Relaxed structures: Fm-3m CsH(100) on R-3m BaSiF6(10-10)

5 cells of CsH(100) on 2 of BaSiF6(10-10), with [031] along [1-213]; the film is strained by +1.0% and −1.7% in the plane and +0.2% along its normal. The learned potential PET-MAD placed the film on the substrate, for up to three pairs of terminations. DFT then relaxed up to 6 Å on each side of the interface, with the rest of the substrate held and the rest of the film rigid, and the same atoms of each slab alone.

The interface (18 Ba, 30 Cs, 108 F, 30 H and 18 Si atoms), relaxed in r2SCAN+rVV10:
204
Lattice="6.9385 7.1311 0 -6.9385 7.1311 0 0 0 51.2" pbc="T T F"
F -2.319 7.128 6.827
F 4.619 7.128 6.827
F -0.245 1.175 7.485
F -0.235 5.965 7.486
F -0.245 8.306 7.485
F -0.235 13.097 7.486
Si -1.248 7.133 8.12
Si 5.69 7.133 8.12
Ba -4.761 7.133 8.301
Ba 2.178 7.133 8.301
F -2.25 5.926 8.85
F 4.688 5.926 8.85
F -2.258 8.334 8.848
F 4.68 8.334 8.848
F 0.153 3.567 8.95
F 0.153 10.698 8.95
F 2.195 2.389 9.486
F 2.198 4.743 9.485
F 2.195 9.521 9.486
F 2.198 11.874 9.485
F -0.284 7.136 9.565
F 6.655 7.136 9.565
Si 1.205 3.567 10.23
Si 1.205 10.698 10.23
Ba -2.217 3.567 10.266
Ba -2.217 10.698 10.266
F 0.265 2.373 10.988
F 0.264 4.763 10.987
F -4.483 7.131 10.987
F 2.455 7.131 10.987
F 0.265 9.504 10.988
F 0.264 11.894 10.987
F 2.275 3.567 11.548
F 2.275 10.698 11.548
F -2.479 5.947 11.666
F 4.459 5.947 11.666
F -2.481 8.313 11.664
F 4.457 8.313 11.664
Ba -0.015 7.134 12.327
Ba 6.924 7.134 12.327
Si -3.473 7.131 12.359
Si 3.466 7.131 12.359
F -2.156 3.565 13.044
F -4.469 5.944 13.042
F 2.47 5.944 13.042
F -4.469 8.319 13.042
F 2.47 8.319 13.042
F -2.156 10.697 13.044
F -0.157 2.378 13.729
F -0.157 4.753 13.729
F -2.47 7.131 13.728
F 4.469 7.131 13.728
F -0.157 9.509 13.729
F -0.157 11.884 13.729
Si -1.156 3.565 14.415
Ba 2.313 3.566 14.415
Si -1.156 10.697 14.415
Ba 2.313 10.697 14.415
F -2.156 2.378 15.101
F -2.156 4.753 15.101
F -6.782 7.131 15.102
F 0.157 7.131 15.102
F -2.156 9.509 15.101
F -2.156 11.884 15.101
F -0.157 3.565 15.786
F -4.782 5.944 15.788
F 2.156 5.944 15.788
F -4.782 8.319 15.788
F 2.156 8.319 15.788
F -0.157 10.697 15.786
Si -5.782 7.131 16.474
Ba -2.313 7.131 16.474
Si 1.156 7.131 16.474
Ba 4.626 7.131 16.474
F 0.157 1.188 17.159
F 2.47 3.566 17.161
F 0.157 5.944 17.159
F 0.157 8.319 17.159
F 2.47 10.697 17.161
F 0.157 13.075 17.159
F -2.47 4.753 17.846
F 4.469 4.753 17.846
F -4.782 7.131 17.845
F 2.156 7.131 17.845
F -2.47 9.509 17.846
F 4.469 9.509 17.846
Si -3.469 3.566 18.532
Ba 0 3.566 18.532
Si 3.469 3.566 18.532
Ba 0 10.697 18.532
F -4.469 4.753 19.218
F 2.47 4.753 19.218
F -2.156 7.131 19.22
F 4.783 7.131 19.22
F -4.469 9.509 19.218
F 2.47 9.509 19.218
F -0.157 1.188 19.905
F -2.47 3.565 19.903
F -0.157 5.944 19.905
F -0.157 8.319 19.905
F -2.47 10.697 19.903
F -0.157 13.075 19.905
Ba -4.63 7.124 20.613
Si -1.156 7.13 20.59
Ba 2.311 7.139 20.604
Si 5.782 7.128 20.588
F -2.153 5.942 21.276
F 4.781 5.941 21.256
F -2.157 8.318 21.265
F 4.784 8.314 21.273
F 0.082 3.6 21.359
F 0.081 10.704 21.421
F 2.069 2.377 21.934
F 2.094 4.769 21.965
F -0.16 7.134 21.956
F 6.776 7.13 21.957
F 2.087 9.511 21.979
F 2.095 11.897 21.988
Ba -2.377 3.556 22.622
Ba -2.352 10.681 22.619
Si 1.137 3.576 22.689
Si 1.149 10.705 22.755
F 2.562 7.141 23.325
F 0.127 2.401 23.398
F 0.155 4.749 23.443
F -4.347 7.126 23.36
F 0.168 9.522 23.488
F 0.172 11.878 23.496
F 4.541 5.906 23.922
F 2.179 3.537 23.989
F -2.344 8.304 24.019
F 2.231 10.69 24.022
F -2.414 5.884 24.121
F 4.551 8.306 24.063
Ba 0.095 0.13 24.737
Ba 0.133 7.091 24.744
Si 3.56 7.061 24.705
Si -3.383 7.156 24.763
F 2.561 5.856 25.322
F -4.342 8.38 25.378
F -4.414 6.032 25.477
F 2.59 8.205 25.471
F 4.603 6.943 26.017
F -2.343 7.179 26.086
H -0.279 1.493 26.921
Cs 1.89 3.512 27.211
H 0.211 6.25 27.264
Cs -2.822 4.496 27.605
Cs 2.952 7.414 28.392
Cs -1.473 8.794 28.52
H 1.486 10.164 28.486
H 4.368 4.556 28.596
Cs 0.232 13.011 28.561
H -3.901 6.986 28.783
Cs 0.132 5.96 31.523
H 2.941 7.422 31.528
Cs -1.188 1.719 31.637
H 1.48 3.16 31.589
H -2.539 4.476 31.561
Cs 4.265 4.501 31.62
Cs -4.017 7.404 31.644
H -1.195 8.791 31.591
Cs 1.57 10.328 31.563
H 0.094 13.14 31.589
H -1.227 1.692 34.732
Cs 1.548 3.118 34.732
Cs -2.615 4.544 34.732
H 4.324 4.544 34.732
H 0.161 5.971 34.732
H -4.002 7.397 34.732
Cs 2.936 7.397 34.732
Cs -1.227 8.823 34.732
H 1.548 10.249 34.732
Cs 0.161 13.102 34.732
Cs -1.227 1.692 37.897
H 1.548 3.118 37.897
H -2.615 4.544 37.897
Cs 4.324 4.544 37.897
Cs 0.161 5.971 37.897
Cs -4.002 7.397 37.897
H 2.936 7.397 37.897
H -1.227 8.823 37.897
Cs 1.548 10.249 37.897
H 0.161 13.102 37.897
H -1.233 1.69 41.082
Cs 1.56 3.127 41.068
H 4.318 4.542 41.082
Cs -2.603 4.553 41.068
H 0.155 5.968 41.082
H -4.008 7.395 41.082
Cs 2.947 7.405 41.068
Cs -1.216 8.832 41.068
H 1.542 10.247 41.082
Cs 0.172 13.11 41.068
Cs -1.228 1.689 44.228
H 1.545 3.111 44.163
H -2.618 4.537 44.163
Cs 4.323 4.542 44.228
Cs 0.16 5.968 44.228
Cs -4.003 7.394 44.228
H 2.933 7.39 44.163
H -1.23 8.816 44.163
Cs 1.548 10.247 44.228
H 0.158 13.095 44.163

The strained slab of Fm-3m CsH(100) alone (30 Cs and 30 H atoms), relaxed in r2SCAN+rVV10:
60
Lattice="6.9385 7.1311 0 -6.9385 7.1311 0 0 0 30.24" pbc="T T F"
Cs 1.506 3.162 7.184
Cs -2.658 4.601 7.194
Cs 2.888 7.437 7.219
Cs -1.262 8.866 7.224
Cs 0.106 13.142 7.21
H -1.282 1.742 7.297
H 4.283 4.573 7.308
H 0.11 6.01 7.306
H -4.058 7.45 7.296
H 1.51 10.289 7.302
H 1.507 3.173 10.342
H -2.656 4.617 10.342
H 2.898 7.458 10.344
H -1.257 8.88 10.344
H 0.117 13.165 10.339
Cs -1.27 1.771 10.377
Cs 4.282 4.605 10.388
Cs 0.137 6.025 10.389
Cs -4.04 7.469 10.367
Cs 1.521 10.318 10.393
H -1.25 1.753 13.56
Cs 1.525 3.18 13.56
Cs -2.638 4.606 13.56
H 4.301 4.606 13.56
H 0.138 6.032 13.56
H -4.025 7.458 13.56
Cs 2.913 7.458 13.56
Cs -1.25 8.885 13.56
H 1.525 10.311 13.56
Cs 0.138 13.163 13.56
Cs -1.25 1.753 16.724
H 1.525 3.18 16.724
H -2.638 4.606 16.724
Cs 4.301 4.606 16.724
Cs 0.138 6.032 16.724
Cs -4.025 7.458 16.724
H 2.913 7.458 16.724
H -1.25 8.885 16.724
Cs 1.525 10.311 16.724
H 0.138 13.163 16.724
H -1.256 1.751 19.91
Cs 1.537 3.188 19.896
Cs -2.626 4.615 19.896
H 4.295 4.604 19.91
H 0.132 6.03 19.91
H -4.032 7.456 19.91
Cs 2.924 7.467 19.896
Cs -1.239 8.893 19.896
H 1.519 10.309 19.91
Cs 0.149 13.172 19.896
H 1.522 3.173 22.99
H -2.641 4.599 22.99
H 2.91 7.451 22.99
H -1.253 8.877 22.99
H 0.134 13.156 22.99
Cs -1.251 1.751 23.056
Cs 4.3 4.604 23.056
Cs 0.137 6.03 23.056
Cs -4.026 7.456 23.056
Cs 1.525 10.309 23.056
